Relaxed point defects in LiNbO2 (P63/mmc)

Each is one defect in a periodic cell, named by the atoms that it adds and removes. Nearby atoms may have rearranged, and its site needn't be the most stable one. Unless it was free, the lattice is the bulk crystal's, which may come from another functional.

One interstitial C atom (CLi24Nb24O48, charge +1, atomic moments summing to 0.8 μB), loosely relaxed in HSE06:
97
Lattice="8.7097 5.0285 0 0 10.0571 0 0 0 10.4361" pbc="T T T"
Li 4.335 2.525 0.003
Li 7.25 12.554 0
O 0.943 10.411 0.973
C 1.788 1.275 1.202
O 0.003 3.373 1.268
O 3.012 3.458 1.326
O 1.479 5.87 1.304
O 4.379 5.884 1.312
O 7.194 5.875 1.301
O 2.922 8.387 1.293
O 5.831 8.385 1.296
O 4.472 10.905 1.331
O 7.294 10.887 1.315
O 8.687 13.309 1.338
O 5.835 13.41 1.322
Nb 1.494 4.209 2.598
Nb 0.023 6.682 2.642
Nb 2.933 6.719 2.621
Nb 5.816 6.714 2.629
Nb 8.688 6.672 2.573
Nb 1.45 9.171 2.605
Nb 4.4 9.221 2.621
Nb 7.298 9.209 2.614
Nb 7.265 14.235 2.634
Nb 4.398 4.221 2.652
Nb 5.87 11.728 2.651
Nb 3.039 11.76 2.672
O 0.058 3.327 3.895
O 1.484 5.855 3.931
O 7.28 5.862 3.939
O 2.932 8.395 3.931
O 5.843 8.38 3.938
O 1.467 10.9 3.916
O 2.908 3.406 3.958
O 4.378 5.895 3.952
O 0.025 8.375 3.952
O 4.434 10.866 3.98
O 7.306 10.869 3.955
O 5.84 13.415 3.971
Li 1.46 2.512 5.227
Li 0.025 5.03 5.237
Li 2.912 5.037 5.238
Li 5.826 5.032 5.242
Li 7.281 7.543 5.226
Li 1.472 7.551 5.24
Li 4.374 7.552 5.235
Li 0.028 10.07 5.227
Li 2.92 10.051 5.236
Li 5.836 10.052 5.239
Li 7.279 12.582 5.246
Li 4.392 12.584 5.258
O 0.011 1.687 6.482
O 2.914 1.684 6.484
O 1.46 4.202 6.486
O 4.364 4.199 6.486
O 7.265 4.196 6.484
O 0.012 6.712 6.486
O 2.914 6.713 6.484
O 5.814 6.716 6.483
O 1.463 9.228 6.482
O 4.369 9.224 6.489
O 7.27 9.227 6.484
O 5.82 11.74 6.491
Nb 1.461 0.845 7.813
Nb 0.005 3.366 7.807
Nb 2.915 3.363 7.809
Nb 5.808 3.357 7.811
Nb 1.462 5.88 7.812
Nb 4.364 5.875 7.813
Nb 7.26 5.879 7.798
Nb 0.01 8.388 7.806
Nb 2.913 8.388 7.808
Nb 5.818 8.391 7.814
Nb 4.368 10.903 7.811
Nb 7.268 10.903 7.815
O 1.462 4.225 9.134
O 4.362 4.199 9.144
O 7.236 4.185 9.126
O 0.01 6.718 9.143
O 2.916 6.716 9.143
O 5.818 6.71 9.141
O 8.705 6.723 9.131
O 1.469 9.212 9.113
O 4.374 9.223 9.146
O 7.27 9.229 9.145
O 2.924 11.741 9.126
O 5.817 11.74 9.145
Li 8.383 5.064 10.223
Li 1.413 2.769 10.3
Li 3.072 10.009 10.345
Li 5.739 5.026 10.429
Li 2.938 5.074 10.424
Li 4.373 7.541 10.416
Li 1.44 7.576 10.409
Li 7.234 7.584 10.408
Li 5.851 10.073 10.426
Li 8.705 10.11 10.418
